Relaxed structures from a DFT study of SiMe3(NEt2) adsorbed on Ru(0001), with a full layer of H in fcc hollows

They can include metastable forms and reference structures, such as a clean host or a free molecule. Learned potentials proposed many of the starting structures, and made any amorphous part.

A slab (C7H35NRu64Si), relaxed in r2SCAN+rVV10 with the first 32 atoms held:
108
Lattice="10.788 0 0 -5.394 9.3427 0 0 0 28" pbc="T T F"
Ru 0 1.557 5
Ru 2.697 1.557 5
Ru 5.394 1.557 5
Ru 8.091 1.557 5
Ru -1.349 3.893 5
Ru 1.349 3.893 5
Ru 4.045 3.893 5
Ru 6.743 3.893 5
Ru -2.697 6.229 5
Ru 0 6.229 5
Ru 2.697 6.229 5
Ru 5.394 6.229 5
Ru -4.045 8.564 5
Ru -1.349 8.564 5
Ru 1.349 8.564 5
Ru 4.045 8.564 5
Ru 1.349 0.779 7.126
Ru 4.045 0.779 7.126
Ru 6.743 0.779 7.126
Ru 9.44 0.779 7.126
Ru 0 3.114 7.126
Ru 2.697 3.114 7.126
Ru 5.394 3.114 7.126
Ru 8.091 3.114 7.126
Ru -1.349 5.45 7.126
Ru 1.349 5.45 7.126
Ru 4.045 5.45 7.126
Ru 6.743 5.45 7.126
Ru -2.697 7.786 7.126
Ru 0 7.786 7.126
Ru 2.697 7.786 7.126
Ru 5.394 7.786 7.126
Ru 0.005 1.555 9.234
Ru 2.702 1.553 9.232
Ru 5.399 1.556 9.238
Ru 8.096 1.554 9.233
Ru -1.344 3.891 9.232
Ru 1.353 3.891 9.23
Ru 4.051 3.89 9.233
Ru 6.747 3.889 9.235
Ru -2.691 6.226 9.23
Ru 0.005 6.226 9.233
Ru 2.701 6.226 9.23
Ru 5.399 6.226 9.23
Ru -4.04 8.562 9.233
Ru -1.343 8.562 9.229
Ru 1.352 8.563 9.231
Ru 4.05 8.562 9.232
Ru 1.356 0.774 11.339
Ru 4.051 0.772 11.338
Ru 6.752 0.774 11.34
Ru 9.446 0.775 11.338
Ru 0.008 3.111 11.338
Ru 2.702 3.108 11.335
Ru 5.403 3.113 11.345
Ru 8.099 3.108 11.336
Ru -1.338 5.447 11.336
Ru 1.354 5.446 11.335
Ru 4.054 5.448 11.334
Ru 6.749 5.449 11.335
Ru -2.688 7.782 11.338
Ru 0.007 7.781 11.337
Ru 2.703 7.783 11.336
Ru 5.402 7.783 11.335
H 5.405 -0.001 12.373
H -1.335 2.331 12.375
H 1.359 2.333 12.376
H 4.026 2.312 12.357
H 6.766 2.319 12.373
H -2.688 4.667 12.356
H 0.009 4.667 12.377
H 2.717 4.655 12.361
H 5.406 4.71 12.364
H -4.025 7.001 12.369
H -1.339 7 12.376
H 1.358 7.003 12.373
H 4.043 6.998 12.366
H -5.384 9.339 12.374
H -2.687 9.334 12.377
H 2.709 9.334 12.378
H 5.312 3.362 14.028
H 2.643 5.551 14.429
H 5.341 7.123 14.419
H 7.547 3.461 14.568
H 7.484 5.219 14.696
H 4.579 1.126 14.763
H 3.735 3.405 14.782
C 4.794 3.253 15.006
C 7.627 4.298 15.266
C 5.012 1.823 15.485
C 2.632 5.631 15.518
C 5.246 7.226 15.503
H 6.072 1.579 15.575
H -2.145 4.294 15.669
H 4.706 8.156 15.702
H 2.074 6.538 15.768
N 5.217 4.275 15.935
H 2.074 4.78 15.915
H 6.253 7.337 15.913
Si 4.348 5.755 16.239
C 6.599 4.193 16.389
H 4.536 1.662 16.454
H 6.759 3.261 16.946
H 6.769 5.003 17.105
C 4.224 6.016 18.089
H 3.702 6.952 18.305
H 3.669 5.203 18.563
H 5.203 6.073 18.569

A slab (C7H35NRu64Si), relaxed in r2SCAN+rVV10 with the first 32 atoms held:
108
Lattice="10.788 0 0 -5.394 9.3427 0 0 0 28" pbc="T T F"
Ru 0 1.557 5
Ru 2.697 1.557 5
Ru 5.394 1.557 5
Ru 8.091 1.557 5
Ru -1.349 3.893 5
Ru 1.349 3.893 5
Ru 4.045 3.893 5
Ru 6.743 3.893 5
Ru -2.697 6.229 5
Ru 0 6.229 5
Ru 2.697 6.229 5
Ru 5.394 6.229 5
Ru -4.045 8.564 5
Ru -1.349 8.564 5
Ru 1.349 8.564 5
Ru 4.045 8.564 5
Ru 1.349 0.779 7.126
Ru 4.045 0.779 7.126
Ru 6.743 0.779 7.126
Ru 9.44 0.779 7.126
Ru 0 3.114 7.126
Ru 2.697 3.114 7.126
Ru 5.394 3.114 7.126
Ru 8.091 3.114 7.126
Ru -1.349 5.45 7.126
Ru 1.349 5.45 7.126
Ru 4.045 5.45 7.126
Ru 6.743 5.45 7.126
Ru -2.697 7.786 7.126
Ru 0 7.786 7.126
Ru 2.697 7.786 7.126
Ru 5.394 7.786 7.126
Ru 0.005 1.554 9.232
Ru 2.702 1.554 9.232
Ru 5.398 1.554 9.232
Ru 8.096 1.555 9.233
Ru -1.344 3.891 9.232
Ru 1.354 3.89 9.23
Ru 4.05 3.892 9.234
Ru 6.747 3.89 9.233
Ru -2.692 6.226 9.231
Ru 0.005 6.226 9.233
Ru 2.701 6.226 9.231
Ru 5.398 6.226 9.235
Ru -4.041 8.562 9.231
Ru -1.344 8.561 9.23
Ru 1.353 8.562 9.231
Ru 4.05 8.561 9.233
Ru 1.356 0.774 11.338
Ru 4.054 0.772 11.337
Ru 6.749 0.774 11.338
Ru 9.447 0.775 11.338
Ru 0.008 3.11 11.336
Ru 2.701 3.112 11.338
Ru 5.403 3.11 11.334
Ru 8.097 3.111 11.337
Ru -1.342 5.445 11.338
Ru 1.357 5.444 11.337
Ru 4.052 5.446 11.344
Ru 6.751 5.446 11.338
Ru -2.688 7.782 11.337
Ru 0.006 7.783 11.337
Ru 2.705 7.782 11.334
Ru 5.4 7.784 11.337
H 0.009 0 12.374
H 8.101 0.003 12.37
H -1.339 2.33 12.373
H 1.359 2.331 12.377
H 4.044 2.319 12.357
H 6.761 2.325 12.374
H -2.684 4.662 12.376
H 0.006 4.667 12.37
H 2.705 4.663 12.374
H 5.402 4.681 12.355
H -4.032 7.001 12.367
H -1.339 7.001 12.376
H 1.347 6.993 12.364
H 4.06 7.005 12.365
H -2.687 9.336 12.376
H 0.012 9.339 12.379
H 5.243 3.47 14.236
H 2.688 7.619 14.238
H 6.355 5.352 14.413
H 5.301 7.654 14.443
H 3.525 3.36 14.549
H 1.405 4.6 14.517
C 4.47 3.696 14.984
N 4.427 5.146 15.155
C 5.769 5.71 15.274
C 5.822 7.225 15.301
C 2.591 7.549 15.323
H -3.925 7.552 15.259
C 1.573 4.713 15.592
H 1.545 7.759 15.569
H 3.199 8.341 15.764
Si 3.022 5.839 15.948
H 4.848 1.825 15.993
H 1.684 3.715 16.021
H 0.668 5.155 16.018
C 4.764 2.885 16.245
H 6.284 5.321 16.167
H 5.382 7.638 16.21
H 5.701 3.191 16.712
H 3.966 2.994 16.981
C 3.266 5.96 17.807
H 4.152 6.546 18.061
H 3.377 4.977 18.27
H 2.407 6.452 18.272

A slab (C7H35NRu64Si), relaxed in r2SCAN+rVV10 with the first 32 atoms held:
108
Lattice="10.788 0 0 -5.394 9.3427 0 0 0 28" pbc="T T F"
Ru 0 1.557 5
Ru 2.697 1.557 5
Ru 5.394 1.557 5
Ru 8.091 1.557 5
Ru -1.349 3.893 5
Ru 1.349 3.893 5
Ru 4.045 3.893 5
Ru 6.743 3.893 5
Ru -2.697 6.229 5
Ru 0 6.229 5
Ru 2.697 6.229 5
Ru 5.394 6.229 5
Ru -4.045 8.564 5
Ru -1.349 8.564 5
Ru 1.349 8.564 5
Ru 4.045 8.564 5
Ru 1.349 0.779 7.126
Ru 4.045 0.779 7.126
Ru 6.743 0.779 7.126
Ru 9.44 0.779 7.126
Ru 0 3.114 7.126
Ru 2.697 3.114 7.126
Ru 5.394 3.114 7.126
Ru 8.091 3.114 7.126
Ru -1.349 5.45 7.126
Ru 1.349 5.45 7.126
Ru 4.045 5.45 7.126
Ru 6.743 5.45 7.126
Ru -2.697 7.786 7.126
Ru 0 7.786 7.126
Ru 2.697 7.786 7.126
Ru 5.394 7.786 7.126
Ru 0.004 1.555 9.233
Ru 2.702 1.554 9.232
Ru 5.399 1.555 9.232
Ru 8.096 1.555 9.232
Ru -1.344 3.891 9.232
Ru 1.352 3.89 9.233
Ru 4.05 3.89 9.234
Ru 6.747 3.89 9.232
Ru -2.693 6.226 9.233
Ru 0.004 6.225 9.229
Ru 2.701 6.226 9.232
Ru 5.399 6.225 9.231
Ru -4.04 8.561 9.231
Ru -1.344 8.561 9.233
Ru 1.353 8.561 9.231
Ru 4.05 8.562 9.234
Ru 1.356 0.773 11.337
Ru 4.052 0.776 11.334
Ru 6.752 0.775 11.336
Ru 9.445 0.775 11.339
Ru 0.005 3.111 11.339
Ru 2.706 3.109 11.335
Ru 5.399 3.109 11.34
Ru 8.099 3.109 11.338
Ru -1.34 5.446 11.338
Ru 1.353 5.448 11.337
Ru 4.054 5.446 11.334
Ru 6.749 5.447 11.337
Ru -2.691 7.781 11.339
Ru 0.009 7.779 11.336
Ru 2.703 7.782 11.338
Ru 5.403 7.781 11.337
H -1.338 2.332 12.377
H 1.341 2.325 12.362
H 4.068 2.331 12.376
H 6.751 2.328 12.372
H -2.686 4.667 12.372
H 0.013 4.663 12.378
H 2.699 4.674 12.357
H 5.404 4.663 12.368
H -4.036 6.999 12.378
H -1.34 7.005 12.375
H 1.36 7 12.378
H 4.056 7.012 12.366
H -5.383 9.337 12.374
H -2.691 9.336 12.372
H 0.018 9.33 12.356
H 2.705 9.337 12.377
H 3.889 5.468 14.286
H 2.546 3.466 14.398
H 4.184 0.252 14.495
H 2.525 1.724 14.518
H 6.543 3.836 14.522
H 5.769 0.965 14.794
C 2.583 2.641 15.118
C 4.914 0.483 15.274
H 0.442 2.654 15.442
C 3.893 5.567 15.374
C 6.504 3.961 15.607
H 4.428 6.491 15.611
H 2.858 5.69 15.702
H -0.15 8.879 15.71
N 3.856 2.675 15.813
H 7.089 4.849 15.864
C 1.361 2.722 16.03
H 7.003 3.099 16.057
Si 4.735 4.12 16.199
C 4.313 1.397 16.337
H 1.351 3.666 16.578
H 3.485 0.88 16.841
H 1.358 1.908 16.758
H 5.064 1.584 17.113
C 4.764 4.399 18.053
H 5.338 5.295 18.302
H 3.753 4.527 18.445
H 5.223 3.562 18.586

A slab (C7H35NRu64Si), relaxed in r2SCAN+rVV10 with the first 32 atoms held:
108
Lattice="10.788 0 0 -5.394 9.3427 0 0 0 28" pbc="T T F"
Ru 0 1.557 5
Ru 2.697 1.557 5
Ru 5.394 1.557 5
Ru 8.091 1.557 5
Ru -1.349 3.893 5
Ru 1.349 3.893 5
Ru 4.045 3.893 5
Ru 6.743 3.893 5
Ru -2.697 6.229 5
Ru 0 6.229 5
Ru 2.697 6.229 5
Ru 5.394 6.229 5
Ru -4.045 8.564 5
Ru -1.349 8.564 5
Ru 1.349 8.564 5
Ru 4.045 8.564 5
Ru 1.349 0.779 7.126
Ru 4.045 0.779 7.126
Ru 6.743 0.779 7.126
Ru 9.44 0.779 7.126
Ru 0 3.114 7.126
Ru 2.697 3.114 7.126
Ru 5.394 3.114 7.126
Ru 8.091 3.114 7.126
Ru -1.349 5.45 7.126
Ru 1.349 5.45 7.126
Ru 4.045 5.45 7.126
Ru 6.743 5.45 7.126
Ru -2.697 7.786 7.126
Ru 0 7.786 7.126
Ru 2.697 7.786 7.126
Ru 5.394 7.786 7.126
Ru 0.003 1.553 9.224
Ru 2.704 1.554 9.227
Ru 5.4 1.554 9.233
Ru 8.094 1.554 9.23
Ru -1.345 3.891 9.231
Ru 1.354 3.892 9.225
Ru 4.05 3.888 9.237
Ru 6.746 3.889 9.239
Ru -2.692 6.228 9.239
Ru 0.004 6.228 9.231
Ru 2.703 6.228 9.235
Ru 5.397 6.227 9.235
Ru -4.038 8.563 9.238
Ru -1.343 8.561 9.234
Ru 1.353 8.562 9.235
Ru 4.049 8.56 9.236
Ru 1.357 0.796 11.305
Ru 4.039 0.783 11.342
Ru 6.748 0.773 11.342
Ru 9.462 0.781 11.338
Ru 0.024 3.098 11.313
Ru 2.686 3.099 11.307
Ru 5.402 3.114 11.342
Ru 8.095 3.116 11.331
Ru -1.349 5.447 11.332
Ru 1.361 5.431 11.338
Ru 4.058 5.446 11.34
Ru 6.747 5.448 11.34
Ru -2.692 7.779 11.344
Ru 0.008 7.783 11.343
Ru 2.705 7.78 11.345
Ru 5.404 7.776 11.34
H 0.017 0.007 12.361
H 2.708 0.015 12.374
H 8.105 0.001 12.373
H -1.287 2.329 12.37
H 4.039 2.321 12.373
H 6.751 2.324 12.374
H 0.033 4.622 12.354
H -2.681 4.667 12.378
H 2.698 4.654 12.369
H 5.4 4.66 12.387
H -4.035 7.01 12.387
H -1.333 7.002 12.379
H 1.356 6.992 12.379
H 4.053 7.005 12.384
H 0.007 9.34 12.378
H 0.009 3.04 13.875
H 2.247 2.639 14.011
H 1.276 1.199 14.183
H 8.155 3.147 14.224
H -0.989 5.298 14.347
H 9.669 0.183 14.401
H 1.487 4.684 14.492
C 1.594 2.103 14.705
N 0.363 2.967 14.86
C 0.755 4.371 15.241
C 8.156 2.908 15.291
C -0.406 5.343 15.269
H -0.004 6.355 15.339
H 7.371 2.16 15.434
C 9.829 0.365 15.468
H 3.223 1.21 15.7
Si -1.023 2.177 15.845
H 7.876 3.808 15.839
H 5.361 9.213 15.762
C 2.329 1.768 15.983
H 3.611 9.224 16.002
H -1.071 5.181 16.118
H 1.25 4.315 16.211
H 2.657 2.655 16.528
H 1.746 1.138 16.654
C -0.683 2.558 17.639
H -0.657 3.631 17.837
H 0.241 2.118 18.013
H 9.28 2.144 18.228

The free adsorbate (C7H19NSi), relaxed in r2SCAN+rVV10:
28
C7H19NSi
Si -0.739 1.002 0.325
C -0.847 1.282 2.174
H 0.137 1.361 2.64
H -1.378 0.462 2.663
H -1.383 2.209 2.393
C 0.1 2.503 -0.427
H 1.123 2.614 -0.057
H 0.15 2.426 -1.515
H -0.435 3.424 -0.18
C -2.466 0.852 -0.374
H -2.473 0.791 -1.464
H -3.043 1.736 -0.094
H -2.993 -0.021 0.017
C 2.569 -0.439 -0.635
C 1.518 -0.541 0.467
N 0.14 -0.451 0
C -0.268 -1.462 -0.961
C -0.168 -2.888 -0.428
H 3.572 -0.439 -0.204
H 2.51 -1.281 -1.327
H 2.44 0.48 -1.21
H 1.672 -1.472 1.029
H 1.682 0.266 1.188
H -1.303 -1.264 -1.24
H 0.315 -1.39 -1.892
H 0.865 -3.173 -0.22
H -0.74 -2.994 0.496
H -0.56 -3.593 -1.162

A slab (C7H35NRu64Si), relaxed in rev-vdW-DF2 with the first 32 atoms held:
108
Lattice="10.8452 0 0 -5.4226 9.3922 0 0 0 28.1484" pbc="T T F"
Ru 0 1.565 5.027
Ru 2.711 1.565 5.027
Ru 5.423 1.565 5.027
Ru 8.134 1.565 5.027
Ru -1.356 3.914 5.027
Ru 1.356 3.914 5.027
Ru 4.066 3.914 5.027
Ru 6.779 3.914 5.027
Ru -2.711 6.262 5.027
Ru 0 6.262 5.027
Ru 2.711 6.262 5.027
Ru 5.423 6.262 5.027
Ru -4.066 8.609 5.027
Ru -1.356 8.609 5.027
Ru 1.356 8.609 5.027
Ru 4.066 8.609 5.027
Ru 1.356 0.783 7.164
Ru 4.066 0.783 7.164
Ru 6.779 0.783 7.164
Ru 9.49 0.783 7.164
Ru 0 3.131 7.164
Ru 2.711 3.131 7.164
Ru 5.423 3.131 7.164
Ru 8.134 3.131 7.164
Ru -1.356 5.479 7.164
Ru 1.356 5.479 7.164
Ru 4.066 5.479 7.164
Ru 6.779 5.479 7.164
Ru -2.711 7.827 7.164
Ru 0 7.827 7.164
Ru 2.711 7.827 7.164
Ru 5.423 7.827 7.164
Ru 0.005 1.563 9.282
Ru 2.716 1.562 9.28
Ru 5.428 1.563 9.284
Ru 8.139 1.562 9.281
Ru -1.351 3.911 9.28
Ru 1.36 3.911 9.278
Ru 4.072 3.91 9.282
Ru 6.783 3.91 9.283
Ru -2.705 6.259 9.279
Ru 0.005 6.259 9.281
Ru 2.716 6.259 9.279
Ru 5.428 6.259 9.279
Ru -4.062 8.607 9.281
Ru -1.35 8.607 9.278
Ru 1.36 8.607 9.28
Ru 4.072 8.607 9.281
Ru 1.363 0.778 11.397
Ru 4.072 0.776 11.395
Ru 6.787 0.777 11.397
Ru 9.496 0.779 11.397
Ru 0.007 3.128 11.396
Ru 2.716 3.126 11.394
Ru 5.431 3.129 11.404
Ru 8.142 3.125 11.394
Ru -1.347 5.475 11.396
Ru 1.361 5.474 11.395
Ru 4.075 5.476 11.394
Ru 6.785 5.476 11.394
Ru -2.703 7.823 11.396
Ru 0.007 7.823 11.396
Ru 2.718 7.823 11.396
Ru 5.429 7.824 11.394
H 5.433 0 12.441
H -1.343 2.343 12.442
H 1.366 2.345 12.443
H 4.049 2.328 12.424
H 6.802 2.33 12.437
H -2.706 4.694 12.43
H 0.008 4.692 12.445
H 2.727 4.684 12.434
H 5.433 4.723 12.438
H -4.05 7.038 12.436
H -1.346 7.038 12.444
H 1.365 7.039 12.442
H 4.07 7.037 12.439
H -5.413 9.387 12.443
H -2.702 9.384 12.445
H 2.721 9.385 12.446
H 5.424 3.218 14.118
H 2.869 5.525 14.598
H 5.626 6.978 14.575
H 7.699 3.16 14.675
H 4.542 1.002 14.809
H 3.85 3.337 14.899
H 7.764 4.926 14.87
C 4.907 3.112 15.107
C 7.828 3.969 15.41
C 5.033 1.653 15.548
H 6.081 1.33 15.624
C 2.874 5.589 15.697
C 5.573 7.056 15.672
H -2.004 3.876 15.832
H 5.088 8.015 15.917
H 2.365 6.528 15.969
N 5.403 4.084 16.062
H 2.271 4.757 16.093
H 6.605 7.1 16.055
Si 4.61 5.613 16.404
H 4.549 1.498 16.525
C 6.778 3.898 16.522
H 6.871 2.933 17.054
H 6.995 4.675 17.272
C 4.527 5.84 18.27
H 4.046 6.799 18.517
H 3.94 5.035 18.738
H 5.523 5.844 18.736

A slab (C7H35NRu64Si), relaxed in vdW-DF2 with the first 32 atoms held:
108
Lattice="11.1785 0 0 -5.5893 9.6809 0 0 0 29.0136" pbc="T T F"
Ru 0 1.613 5.181
Ru 2.795 1.613 5.181
Ru 5.589 1.613 5.181
Ru 8.384 1.613 5.181
Ru -1.398 4.034 5.181
Ru 1.398 4.034 5.181
Ru 4.191 4.034 5.181
Ru 6.987 4.034 5.181
Ru -2.795 6.455 5.181
Ru 0 6.455 5.181
Ru 2.795 6.455 5.181
Ru 5.589 6.455 5.181
Ru -4.191 8.874 5.181
Ru -1.398 8.874 5.181
Ru 1.398 8.874 5.181
Ru 4.191 8.874 5.181
Ru 1.398 0.807 7.384
Ru 4.191 0.807 7.384
Ru 6.987 0.807 7.384
Ru 9.782 0.807 7.384
Ru 0 3.227 7.384
Ru 2.795 3.227 7.384
Ru 5.589 3.227 7.384
Ru 8.384 3.227 7.384
Ru -1.398 5.647 7.384
Ru 1.398 5.647 7.384
Ru 4.191 5.647 7.384
Ru 6.987 5.647 7.384
Ru -2.795 8.068 7.384
Ru 0 8.068 7.384
Ru 2.795 8.068 7.384
Ru 5.589 8.068 7.384
Ru 0.006 1.611 9.568
Ru 2.8 1.61 9.566
Ru 5.595 1.61 9.568
Ru 8.39 1.61 9.567
Ru -1.392 4.031 9.566
Ru 1.403 4.031 9.564
Ru 4.197 4.03 9.565
Ru 6.992 4.03 9.566
Ru -2.788 6.451 9.565
Ru 0.006 6.451 9.567
Ru 2.799 6.451 9.565
Ru 5.595 6.451 9.564
Ru -4.186 8.871 9.567
Ru -1.391 8.871 9.564
Ru 1.402 8.872 9.566
Ru 4.197 8.871 9.566
Ru 1.404 0.803 11.749
Ru 4.197 0.8 11.748
Ru 6.995 0.802 11.749
Ru 9.788 0.803 11.749
Ru 0.007 3.225 11.748
Ru 2.799 3.223 11.745
Ru 5.598 3.225 11.747
Ru 8.391 3.222 11.745
Ru -1.39 5.644 11.747
Ru 1.403 5.643 11.746
Ru 4.2 5.645 11.743
Ru 6.993 5.645 11.744
Ru -2.787 8.064 11.747
Ru 0.006 8.065 11.748
Ru 2.801 8.065 11.747
Ru 5.596 8.065 11.744
H 5.596 0.001 12.774
H -1.389 2.418 12.771
H 1.405 2.419 12.773
H 4.181 2.407 12.756
H 7.002 2.41 12.766
H -2.791 4.84 12.761
H 0.006 4.838 12.774
H 2.807 4.833 12.765
H 5.597 4.859 12.763
H -4.179 7.255 12.764
H -1.391 7.256 12.772
H 1.404 7.257 12.77
H 4.194 7.254 12.767
H -5.582 9.678 12.771
H -2.788 9.676 12.774
H 2.801 9.676 12.775
H 5.596 3.367 14.69
H 2.999 5.842 15.025
H 5.817 7.274 14.997
H 7.86 3.404 15.207
H 3.996 3.658 15.336
H 7.945 5.165 15.346
H 4.518 1.274 15.472
C 5.01 3.379 15.625
C 7.989 4.23 15.91
C 2.998 5.944 16.112
C 5.739 7.382 16.082
C 4.986 1.946 16.197
H 2.506 6.893 16.348
H 5.262 8.347 16.288
H 5.99 1.566 16.396
H -2.193 4.138 16.35
N 5.528 4.404 16.547
H 2.381 5.141 16.527
H 6.757 7.427 16.484
Si 4.741 5.958 16.843
C 6.916 4.205 17.023
H 4.412 1.91 17.126
H 6.99 3.259 17.572
H 7.141 4.993 17.748
C 4.632 6.249 18.714
H 4.17 7.219 18.923
H 4.026 5.476 19.195
H 5.615 6.246 19.192

A slab (C7H35NRu64Si), relaxed in rev-vdW-DF2 with the first 32 atoms held:
108
Lattice="10.8452 0 0 -5.4226 9.3922 0 0 0 28.1484" pbc="T T F"
Ru 0 1.565 5.027
Ru 2.711 1.565 5.027
Ru 5.423 1.565 5.027
Ru 8.134 1.565 5.027
Ru -1.356 3.914 5.027
Ru 1.356 3.914 5.027
Ru 4.066 3.914 5.027
Ru 6.779 3.914 5.027
Ru -2.711 6.262 5.027
Ru 0 6.262 5.027
Ru 2.711 6.262 5.027
Ru 5.423 6.262 5.027
Ru -4.066 8.609 5.027
Ru -1.356 8.609 5.027
Ru 1.356 8.609 5.027
Ru 4.066 8.609 5.027
Ru 1.356 0.783 7.164
Ru 4.066 0.783 7.164
Ru 6.779 0.783 7.164
Ru 9.49 0.783 7.164
Ru 0 3.131 7.164
Ru 2.711 3.131 7.164
Ru 5.423 3.131 7.164
Ru 8.134 3.131 7.164
Ru -1.356 5.479 7.164
Ru 1.356 5.479 7.164
Ru 4.066 5.479 7.164
Ru 6.779 5.479 7.164
Ru -2.711 7.827 7.164
Ru 0 7.827 7.164
Ru 2.711 7.827 7.164
Ru 5.423 7.827 7.164
Ru 0.004 1.562 9.272
Ru 2.718 1.562 9.275
Ru 5.428 1.562 9.282
Ru 8.137 1.562 9.279
Ru -1.352 3.911 9.279
Ru 1.36 3.912 9.273
Ru 4.072 3.908 9.284
Ru 6.782 3.909 9.287
Ru -2.706 6.261 9.287
Ru 0.004 6.261 9.279
Ru 2.717 6.26 9.283
Ru 5.426 6.259 9.284
Ru -4.06 8.608 9.285
Ru -1.35 8.606 9.283
Ru 1.36 8.607 9.284
Ru 4.071 8.605 9.284
Ru 1.363 0.8 11.365
Ru 4.06 0.786 11.4
Ru 6.784 0.777 11.4
Ru 9.51 0.784 11.395
Ru 0.025 3.114 11.375
Ru 2.7 3.116 11.368
Ru 5.429 3.13 11.401
Ru 8.137 3.132 11.39
Ru -1.357 5.476 11.391
Ru 1.367 5.461 11.395
Ru 4.078 5.475 11.4
Ru 6.782 5.477 11.4
Ru -2.707 7.821 11.403
Ru 0.008 7.824 11.401
Ru 2.718 7.822 11.403
Ru 5.432 7.818 11.398
H 0.017 0.009 12.43
H 2.718 0.016 12.441
H 8.148 0.001 12.442
H -1.296 2.342 12.437
H 4.058 2.336 12.441
H 6.787 2.338 12.441
H 0.03 4.648 12.422
H -2.696 4.69 12.448
H 2.71 4.677 12.438
H -1.342 7.038 12.447
H 1.363 7.029 12.445
H 0.005 9.389 12.445
H 5.428 4.686 12.454
H -4.057 7.046 12.455
H 4.074 7.042 12.451
H 0.036 3.036 13.944
H 2.277 2.624 14.072
H 1.3 1.178 14.277
H 8.172 3.015 14.29
H -0.96 5.321 14.428
H 9.763 0.159 14.491
H 1.528 4.686 14.554
C 1.626 2.096 14.788
N 0.394 2.967 14.941
C 0.793 4.376 15.316
C 8.222 2.901 15.385
C -0.361 5.364 15.35
H 0.056 6.379 15.41
C 9.907 0.349 15.567
H 7.419 2.198 15.661
H 3.276 1.206 15.774
H 7.997 3.875 15.84
Si -1.004 2.172 15.94
H 5.414 9.248 15.883
C 2.382 1.778 16.064
H 3.647 9.257 16.095
H -1.023 5.215 16.215
H 1.302 4.323 16.288
H 2.727 2.677 16.593
H 1.804 1.156 16.761
C -0.659 2.557 17.742
H -0.608 3.638 17.938
H 0.263 2.094 18.118
H 9.348 2.159 18.337

A slab (C7H35NRu64Si), relaxed in vdW-DF2 with the first 32 atoms held:
108
Lattice="11.1785 0 0 -5.5893 9.6809 0 0 0 29.0136" pbc="T T F"
Ru 0 1.613 5.181
Ru 2.795 1.613 5.181
Ru 5.589 1.613 5.181
Ru 8.384 1.613 5.181
Ru -1.398 4.034 5.181
Ru 1.398 4.034 5.181
Ru 4.191 4.034 5.181
Ru 6.987 4.034 5.181
Ru -2.795 6.455 5.181
Ru 0 6.455 5.181
Ru 2.795 6.455 5.181
Ru 5.589 6.455 5.181
Ru -4.191 8.874 5.181
Ru -1.398 8.874 5.181
Ru 1.398 8.874 5.181
Ru 4.191 8.874 5.181
Ru 1.398 0.807 7.384
Ru 4.191 0.807 7.384
Ru 6.987 0.807 7.384
Ru 9.782 0.807 7.384
Ru 0 3.227 7.384
Ru 2.795 3.227 7.384
Ru 5.589 3.227 7.384
Ru 8.384 3.227 7.384
Ru -1.398 5.647 7.384
Ru 1.398 5.647 7.384
Ru 4.191 5.647 7.384
Ru 6.987 5.647 7.384
Ru -2.795 8.068 7.384
Ru 0 8.068 7.384
Ru 2.795 8.068 7.384
Ru 5.589 8.068 7.384
Ru 0.004 1.609 9.555
Ru 2.803 1.609 9.558
Ru 5.596 1.61 9.568
Ru 8.387 1.61 9.564
Ru -1.393 4.031 9.565
Ru 1.403 4.033 9.555
Ru 4.199 4.029 9.57
Ru 6.991 4.029 9.573
Ru -2.789 6.453 9.572
Ru 0.005 6.454 9.564
Ru 2.802 6.453 9.569
Ru 5.593 6.452 9.571
Ru -4.184 8.871 9.571
Ru -1.391 8.87 9.569
Ru 1.402 8.871 9.572
Ru 4.197 8.869 9.569
Ru 1.404 0.833 11.71
Ru 9.806 0.81 11.746
Ru 0.033 3.205 11.719
Ru 2.776 3.209 11.711
Ru 8.384 3.23 11.74
Ru -1.401 5.647 11.741
Ru 1.41 5.626 11.746
Ru 4.183 0.812 11.753
Ru 6.992 0.802 11.753
Ru 5.599 3.226 11.754
Ru 4.204 5.646 11.753
Ru 6.991 5.645 11.753
Ru -2.788 8.059 11.756
Ru 0.006 8.065 11.754
Ru 2.802 8.063 11.755
Ru 5.597 8.057 11.752
H 0.017 0.016 12.764
H 2.792 0.021 12.772
H 5.591 -0.001 12.776
H 8.4 0.003 12.774
H -1.332 2.419 12.77
H 4.175 2.413 12.771
H 6.996 2.41 12.779
H -2.78 4.834 12.783
H 0.028 4.79 12.752
H 2.787 4.819 12.771
H 5.591 4.831 12.786
H 1.402 7.246 12.776
H -4.184 7.264 12.787
H -1.383 7.255 12.785
H 4.195 7.261 12.786
H 0.068 3.131 14.441
H 2.334 2.781 14.554
H 1.421 1.304 14.771
H 8.459 2.884 14.766
H -0.98 5.425 14.885
H 10.242 0.166 14.986
H 1.521 4.836 15.067
C 1.715 2.23 15.262
N 0.423 3.069 15.422
C 0.783 4.518 15.805
C -0.403 5.487 15.809
C 8.553 2.884 15.854
H -0.008 6.503 15.871
C 10.343 0.372 16.056
H 7.77 2.221 16.24
H 8.348 3.893 16.213
H 3.403 1.423 16.265
Si -0.974 2.206 16.422
H -5.493 9.602 16.405
C 2.492 1.955 16.55
H 3.927 9.544 16.562
H -1.069 5.33 16.659
H 1.261 4.477 16.783
H 2.794 2.869 17.063
H 1.944 1.322 17.25
C -0.648 2.607 18.238
H -0.661 3.682 18.436
H 0.298 2.204 18.604
H 9.729 2.159 18.835
